Relaxed structures: P-3m1 MgBr2(0001) on P63/mmc GaS(0001)

12 cells of MgBr2(0001) on 13 of GaS(0001), with [1-100] along [7-5-20]; the film is strained by −2.6% and −2.6% in the plane and +2.2% along its normal. The learned potential PET-MAD placed the film on the substrate, for up to three pairs of terminations. DFT then relaxed up to 6 Å on each side of the interface, with the rest of the substrate held and the rest of the film rigid, and the same atoms of each slab alone.

The interface (72 Br, 78 Ga, 36 Mg and 78 S atoms), relaxed in r2SCAN+rVV10:
264
Lattice="-3.5784 12.3959 0 -8.946 -9.2969 0 0 0 53.76" pbc="T T F"
S -8.946 -7.228 7.216
S -7.157 -4.129 7.216
S -8.946 -1.03 7.216
S -5.367 -1.03 7.216
S -1.789 -1.03 7.216
S -10.735 2.069 7.216
S -7.157 2.069 7.216
S -3.578 2.069 7.216
S -8.946 5.168 7.216
S -5.367 5.168 7.216
S -1.789 5.168 7.216
S -7.157 8.267 7.216
S -3.578 8.267 7.216
Ga -8.946 -5.162 8.296
Ga -5.368 -5.162 8.296
Ga -10.735 -2.063 8.296
Ga -7.157 -2.063 8.296
Ga -3.579 -2.063 8.296
Ga -8.946 1.036 8.296
Ga -5.368 1.036 8.296
Ga -1.789 1.036 8.296
Ga -10.735 4.135 8.296
Ga -7.157 4.135 8.296
Ga -3.578 4.135 8.296
Ga -5.368 7.234 8.296
Ga -3.578 10.333 8.296
Ga -8.944 -5.165 10.742
Ga -5.366 -5.165 10.742
Ga -10.733 -2.067 10.742
Ga -7.155 -2.066 10.742
Ga -3.577 -2.067 10.742
Ga -8.944 1.032 10.742
Ga -5.366 1.032 10.742
Ga -1.787 1.032 10.742
Ga -10.733 4.131 10.742
Ga -7.155 4.131 10.742
Ga -3.576 4.131 10.742
Ga -5.366 7.23 10.742
Ga -3.576 10.329 10.742
S -8.946 -7.231 11.818
S -7.157 -4.132 11.818
S -8.946 -1.033 11.818
S -5.368 -1.033 11.818
S -1.789 -1.033 11.818
S -10.735 2.066 11.818
S -7.157 2.066 11.818
S -3.578 2.066 11.818
S -8.946 5.165 11.818
S -5.368 5.165 11.818
S -1.789 5.165 11.818
S -7.157 8.264 11.818
S -3.578 8.264 11.818
S -8.946 -5.165 14.969
S -5.368 -5.165 14.969
S -10.735 -2.066 14.969
S -7.157 -2.066 14.969
S -3.578 -2.066 14.969
S -8.946 1.033 14.969
S -5.368 1.033 14.969
S -1.789 1.033 14.969
S -10.735 4.132 14.969
S -7.157 4.132 14.969
S -3.578 4.132 14.969
S -5.368 7.231 14.969
S -3.578 10.33 14.969
Ga -8.946 -7.231 16.043
Ga -7.157 -4.132 16.043
Ga -8.946 -1.033 16.043
Ga -5.368 -1.033 16.043
Ga -1.789 -1.033 16.043
Ga -10.735 2.066 16.043
Ga -7.157 2.066 16.043
Ga -3.578 2.066 16.043
Ga -8.946 5.165 16.043
Ga -5.368 5.165 16.043
Ga -1.789 5.165 16.043
Ga -7.157 8.264 16.043
Ga -3.578 8.264 16.043
Ga -8.946 -7.231 18.48
Ga -7.157 -4.132 18.48
Ga -8.946 -1.033 18.48
Ga -5.368 -1.033 18.48
Ga -1.789 -1.033 18.48
Ga -10.735 2.066 18.48
Ga -7.157 2.066 18.48
Ga -3.578 2.066 18.48
Ga -8.946 5.165 18.48
Ga -5.368 5.165 18.48
Ga -1.789 5.165 18.48
Ga -7.157 8.264 18.48
Ga -3.578 8.264 18.48
S -8.946 -5.165 19.554
S -5.368 -5.165 19.554
S -10.735 -2.066 19.554
S -7.157 -2.066 19.554
S -3.578 -2.066 19.554
S -8.946 1.033 19.554
S -5.368 1.033 19.554
S -1.789 1.033 19.554
S -10.735 4.132 19.554
S -7.157 4.132 19.554
S -3.578 4.132 19.554
S -5.368 7.231 19.554
S -3.578 10.33 19.554
S -8.946 -7.231 22.705
S -7.157 -4.132 22.705
S -8.946 -1.033 22.705
S -5.368 -1.033 22.705
S -1.789 -1.033 22.705
S -10.735 2.066 22.705
S -7.157 2.066 22.705
S -3.578 2.066 22.705
S -8.946 5.165 22.705
S -5.368 5.165 22.705
S -1.789 5.165 22.705
S -7.157 8.264 22.705
S -3.578 8.264 22.705
Ga -8.946 -5.165 23.78
Ga -5.368 -5.164 23.771
Ga -10.733 -2.067 23.778
Ga -7.157 -2.064 23.778
Ga -3.578 -2.064 23.775
Ga -8.947 1.032 23.779
Ga -5.368 1.034 23.779
Ga -1.789 1.033 23.781
Ga -10.737 4.131 23.778
Ga -7.158 4.131 23.772
Ga -3.577 4.13 23.777
Ga -5.366 7.23 23.77
Ga -3.578 10.329 23.778
Ga -8.944 -5.164 26.219
Ga -5.37 -5.157 26.201
Ga -10.725 -2.076 26.216
Ga -7.153 -2.058 26.217
Ga -3.571 -2.058 26.21
Ga -8.952 1.028 26.219
Ga -5.371 1.034 26.219
Ga -1.788 1.032 26.223
Ga -10.745 4.13 26.216
Ga -7.168 4.126 26.204
Ga -3.576 4.122 26.215
Ga -5.36 7.223 26.199
Ga -3.573 10.323 26.216
S -8.947 -7.226 27.298
S -7.151 -4.122 27.284
S -8.944 -1.036 27.3
S -5.36 -1.031 27.291
S -1.778 -1.038 27.291
S -10.737 2.065 27.296
S -7.168 2.066 27.289
S -3.582 2.06 27.297
S -8.954 5.174 27.269
S -5.376 5.155 27.266
S -1.791 5.157 27.294
S -3.572 8.249 27.279
S -7.147 8.263 27.26
Br -10.279 -2.639 30.742
Br -6.704 -1.625 30.745
Br -9.375 0.971 30.735
Br -2.22 3.044 30.743
Br -12.064 3.544 30.742
Br -7.587 -5.247 30.761
Br -3.135 -0.582 30.75
Br -5.791 2.011 30.752
Br -8.469 4.578 30.786
Br -4.904 5.636 30.791
Br -7.603 8.191 30.801
Br -4.031 9.242 30.766
Mg -9.083 -6.784 32.28
Mg -8.191 -3.166 32.281
Mg -4.62 -2.128 32.303
Mg -10.872 -0.576 32.278
Mg -7.293 0.451 32.273
Mg -3.713 1.489 32.28
Mg -9.976 3.028 32.288
Mg -6.39 4.067 32.317
Mg -2.813 5.107 32.294
Mg -9.086 6.642 32.325
Mg -5.506 7.691 32.33
Mg -4.617 11.303 32.286
Br -9.677 -4.714 33.82
Br -6.115 -3.676 33.838
Br -8.785 -1.095 33.813
Br -5.211 -0.059 33.821
Br -1.629 0.971 33.817
Br -11.468 1.485 33.819
Br -7.889 2.505 33.827
Br -4.299 3.548 33.832
Br -10.583 5.088 33.833
Br -3.403 7.175 33.836
Br -6.105 9.764 33.842
Br -6.994 6.13 33.859
Br -7.59 -5.23 37.12
Br -10.274 -2.648 37.12
Br -6.695 -1.615 37.12
Br -3.117 -0.582 37.12
Br -9.379 0.968 37.12
Br -5.801 2.001 37.12
Br -2.222 3.034 37.12
Br -12.063 3.55 37.12
Br -8.485 4.583 37.12
Br -4.906 5.616 37.12
Br -7.59 8.199 37.12
Br -4.012 9.232 37.12
Mg -9.082 -6.78 38.653
Mg -8.187 -3.164 38.653
Mg -4.609 -2.131 38.653
Mg -10.871 -0.582 38.653
Mg -7.292 0.451 38.653
Mg -3.714 1.484 38.653
Mg -9.976 3.034 38.653
Mg -6.398 4.067 38.653
Mg -2.82 5.1 38.653
Mg -9.082 6.649 38.653
Mg -5.503 7.682 38.653
Mg -4.609 11.298 38.653
Br -9.678 -4.713 40.186
Br -6.099 -3.68 40.186
Br -8.783 -1.098 40.186
Br -5.205 -0.065 40.186
Br -1.627 0.968 40.186
Br -11.467 1.485 40.186
Br -7.889 2.518 40.186
Br -4.31 3.551 40.186
Br -10.572 5.1 40.186
Br -6.994 6.133 40.186
Br -3.416 7.166 40.186
Br -6.099 9.749 40.186
Br -7.588 -5.228 43.492
Br -10.272 -2.645 43.492
Br -6.694 -1.612 43.492
Br -3.115 -0.579 43.492
Br -9.377 0.97 43.492
Br -5.799 2.003 43.492
Br -2.22 3.036 43.492
Br -12.061 3.553 43.492
Br -8.483 4.586 43.492
Br -4.904 5.619 43.492
Br -7.588 8.201 43.492
Br -4.01 9.234 43.492
Mg -9.08 -6.775 45.025
Mg -8.185 -3.16 45.025
Mg -4.607 -2.127 45.025
Mg -10.869 -0.577 45.025
Mg -7.291 0.456 45.025
Mg -3.712 1.489 45.025
Mg -9.974 3.038 45.025
Mg -6.396 4.071 45.025
Mg -2.818 5.104 45.025
Mg -9.08 6.654 45.025
Mg -5.501 7.687 45.025
Mg -4.607 11.302 45.025
Br -9.677 -4.711 46.565
Br -6.098 -3.678 46.565
Br -8.782 -1.096 46.565
Br -5.204 -0.063 46.565
Br -1.625 0.97 46.565
Br -11.466 1.487 46.565
Br -7.888 2.52 46.565
Br -4.309 3.553 46.565
Br -10.571 5.102 46.565
Br -6.993 6.135 46.565
Br -3.415 7.168 46.565
Br -6.098 9.751 46.565

The strained slab of P-3m1 MgBr2(0001) alone (72 Br and 36 Mg atoms), relaxed in r2SCAN+rVV10:
108
Lattice="-3.5784 12.3959 0 -8.946 -9.2969 0 0 0 30.24" pbc="T T F"
Br -7.587 -5.229 7.213
Br -10.271 -2.647 7.214
Br -6.692 -1.613 7.214
Br -3.114 -0.582 7.214
Br -9.375 0.969 7.215
Br -5.798 2.001 7.214
Br -2.219 3.034 7.215
Br -12.059 3.552 7.215
Br -8.481 4.585 7.215
Br -4.904 5.617 7.213
Br -7.587 8.199 7.214
Br -4.008 9.233 7.215
Mg -9.078 -6.777 8.754
Mg -8.184 -3.161 8.754
Mg -4.606 -2.129 8.753
Mg -10.867 -0.579 8.753
Mg -7.289 0.453 8.755
Mg -3.711 1.486 8.754
Mg -9.973 3.037 8.755
Mg -6.395 4.069 8.753
Mg -2.817 5.102 8.754
Mg -9.079 6.652 8.754
Mg -5.5 7.685 8.754
Mg -4.605 11.301 8.754
Br -9.674 -4.713 10.285
Br -6.095 -3.681 10.285
Br -8.778 -1.099 10.286
Br -5.201 -0.066 10.286
Br -1.622 0.967 10.287
Br -11.462 1.485 10.286
Br -7.884 2.517 10.285
Br -4.306 3.55 10.286
Br -10.567 5.1 10.286
Br -6.99 6.133 10.286
Br -3.411 7.166 10.285
Br -6.095 9.749 10.285
Br -7.584 -5.233 13.582
Br -10.268 -2.65 13.582
Br -6.69 -1.617 13.582
Br -3.111 -0.584 13.582
Br -9.373 0.965 13.582
Br -5.795 1.998 13.582
Br -2.217 3.031 13.582
Br -12.057 3.548 13.582
Br -8.479 4.581 13.582
Br -4.9 5.614 13.582
Br -7.584 8.196 13.582
Br -4.006 9.229 13.582
Mg -9.076 -6.782 15.115
Mg -8.181 -3.167 15.115
Mg -4.603 -2.134 15.115
Mg -10.865 -0.584 15.115
Mg -7.287 0.449 15.115
Mg -3.708 1.482 15.115
Mg -9.97 3.031 15.115
Mg -6.392 4.064 15.115
Mg -2.814 5.097 15.115
Mg -9.076 6.647 15.115
Mg -5.497 7.68 15.115
Mg -4.603 11.295 15.115
Br -9.672 -4.716 16.647
Br -6.094 -3.683 16.647
Br -8.777 -1.1 16.647
Br -5.199 -0.067 16.647
Br -1.621 0.966 16.647
Br -11.461 1.482 16.647
Br -7.883 2.515 16.647
Br -4.304 3.548 16.647
Br -10.567 5.098 16.647
Br -6.988 6.131 16.647
Br -3.41 7.164 16.647
Br -6.094 9.746 16.647
Br -7.582 -5.23 19.954
Br -10.266 -2.648 19.954
Br -6.688 -1.615 19.954
Br -3.109 -0.582 19.954
Br -9.371 0.968 19.954
Br -5.793 2.001 19.954
Br -2.215 3.034 19.954
Br -12.055 3.55 19.954
Br -8.477 4.583 19.954
Br -4.898 5.616 19.954
Br -7.582 8.199 19.954
Br -4.004 9.232 19.954
Mg -9.074 -6.778 21.486
Mg -8.18 -3.162 21.486
Mg -4.601 -2.129 21.486
Mg -10.863 -0.58 21.486
Mg -7.285 0.453 21.486
Mg -3.706 1.486 21.486
Mg -9.969 3.036 21.486
Mg -6.39 4.069 21.486
Mg -2.812 5.102 21.486
Mg -9.074 6.651 21.486
Mg -5.496 7.684 21.486
Mg -4.601 11.3 21.486
Br -9.671 -4.713 23.027
Br -6.093 -3.68 23.027
Br -8.776 -1.098 23.027
Br -5.198 -0.065 23.027
Br -1.62 0.968 23.027
Br -11.46 1.484 23.027
Br -7.882 2.517 23.027
Br -4.303 3.55 23.027
Br -10.566 5.1 23.027
Br -6.987 6.133 23.027
Br -3.409 7.166 23.027
Br -6.093 9.748 23.027
